Relaxed structures: Pna21 BiInO3(010) on P21/c As2Se3(010)

2 cells of BiInO3(010) on 2 of As2Se3(010), with [001] along [100]; the film is strained by +3.6% and +1.4% in the plane and −1.8% along its normal. The learned potential PET-MAD placed the film on the substrate, for up to three pairs of terminations. DFT then relaxed up to 6 Å on each side of the interface, with the rest of the substrate held and the rest of the film rigid, and the same atoms of each slab alone.

The strained slab of Pna21 BiInO3(010) alone (28 Bi, 28 In and 84 O atoms), relaxed in r2SCAN+rVV10:
140
Lattice="8.6126 0 0 -0.1093 12.1222 0 0 0 32" pbc="T T F"
O 5.285 1.5 6.879
O 5.23 7.562 6.879
O 0.054 1.694 6.974
O -0.001 7.755 6.974
O 2.489 0.222 7.508
O 2.435 6.282 7.508
Bi 1.967 2.352 7.598
Bi 6.492 2.994 7.58
Bi 1.912 8.413 7.599
Bi 6.436 9.056 7.58
In 4.521 5.973 7.932
In 4.466 12.035 7.932
In 0.207 5.953 8.008
In 0.153 12.014 8.008
O 4.555 3.925 8.477
O 4.5 9.986 8.477
O 6.799 5.669 8.554
O 6.744 11.729 8.554
O 0.869 4.135 8.748
O 0.815 10.196 8.748
O 1.129 1.386 9.468
O 1.074 7.447 9.469
O 6.837 2.649 9.725
O 6.782 8.71 9.725
O 4.571 0.935 9.802
O 4.516 6.996 9.802
In 4.616 3.031 10.438
In 4.561 9.092 10.438
In 0.257 3.076 10.473
In 0.202 9.137 10.473
Bi 6.562 0.382 10.562
Bi 2.28 5.676 10.557
Bi 6.507 6.443 10.562
Bi 2.225 11.737 10.556
O 2.589 3.41 11.125
O 2.535 9.471 11.125
O 0.289 5.093 11.369
O 0.234 11.155 11.369
O 5.274 4.81 11.559
O 5.219 10.871 11.559
O 5.299 1.86 12.171
O 5.244 7.921 12.171
O 0.318 2.065 12.352
O 0.263 8.127 12.352
O 2.588 0.338 12.645
O 2.533 6.399 12.645
In 4.642 0.063 13.225
Bi 2.222 2.697 13.23
In 4.587 6.124 13.225
Bi 2.167 8.758 13.23
In 0.345 0.042 13.263
Bi 6.514 3.504 13.257
In 0.29 6.103 13.263
Bi 6.46 9.565 13.257
O 6.842 5.835 13.852
O 6.787 11.896 13.852
O 4.604 4.09 14.135
O 4.549 10.151 14.135
O 0.989 4.322 14.314
O 0.934 10.383 14.314
O 1.019 1.292 14.928
O 0.965 7.354 14.928
O 4.632 1.059 15.113
O 4.578 7.12 15.113
O 6.872 2.804 15.393
O 6.817 8.865 15.393
Bi 6.542 0.472 15.992
In 0.319 3.073 15.982
In 4.614 3.092 16.022
Bi 2.193 5.729 16.016
Bi 6.487 6.533 15.992
In 0.265 9.134 15.982
In 4.56 9.154 16.022
Bi 2.138 11.79 16.016
O 2.56 3.37 16.601
O 2.506 9.431 16.601
O 0.286 5.098 16.892
O 0.232 11.159 16.892
O 5.27 4.892 17.075
O 5.215 10.953 17.075
O 5.299 1.86 17.686
O 5.244 7.921 17.686
O 0.318 2.065 17.867
O 0.263 8.127 17.867
O 2.588 0.338 18.16
O 2.533 6.399 18.16
In 4.642 0.063 18.741
Bi 2.222 2.697 18.746
In 4.587 6.124 18.741
Bi 2.167 8.758 18.746
In 0.345 0.042 18.778
Bi 6.514 3.504 18.773
In 0.29 6.103 18.778
Bi 6.46 9.565 18.773
O 6.842 5.835 19.367
O 6.787 11.896 19.367
O 4.604 4.09 19.651
O 4.549 10.151 19.651
O 0.989 4.322 19.829
O 0.934 10.383 19.829
O 1.006 1.369 20.441
O 0.951 7.43 20.441
O 4.638 1.068 20.635
O 4.583 7.129 20.635
O 6.906 2.778 20.866
O 6.852 8.839 20.866
Bi 2.212 5.8 21.443
Bi 2.157 11.861 21.443
Bi 6.635 0.504 21.465
In 4.557 3.086 21.535
Bi 6.58 6.565 21.465
In 4.502 9.147 21.535
In 0.312 3.137 21.56
In 0.258 9.198 21.56
O 0.223 5.236 22.195
O 0.168 11.297 22.195
O 2.529 3.536 22.276
O 2.474 9.598 22.276
O 5.408 4.782 22.542
O 5.354 10.844 22.542
O 5.211 2.038 23.254
O 5.157 8.099 23.254
O 2.548 0.518 23.467
O 0.265 2.235 23.52
O 2.494 6.579 23.467
O 0.21 8.296 23.52
In 4.574 0.217 24.01
In 4.519 6.278 24.01
In 0.284 0.191 24.076
In 0.23 6.253 24.076
Bi 2.165 3.176 24.433
Bi 6.261 3.833 24.415
Bi 2.11 9.237 24.433
Bi 6.207 9.894 24.415
O 6.754 5.973 24.485
O 6.7 12.035 24.485
O 4.34 4.48 25.047
O 4.285 10.541 25.047
O 0.924 4.654 25.123
O 0.869 10.715 25.123
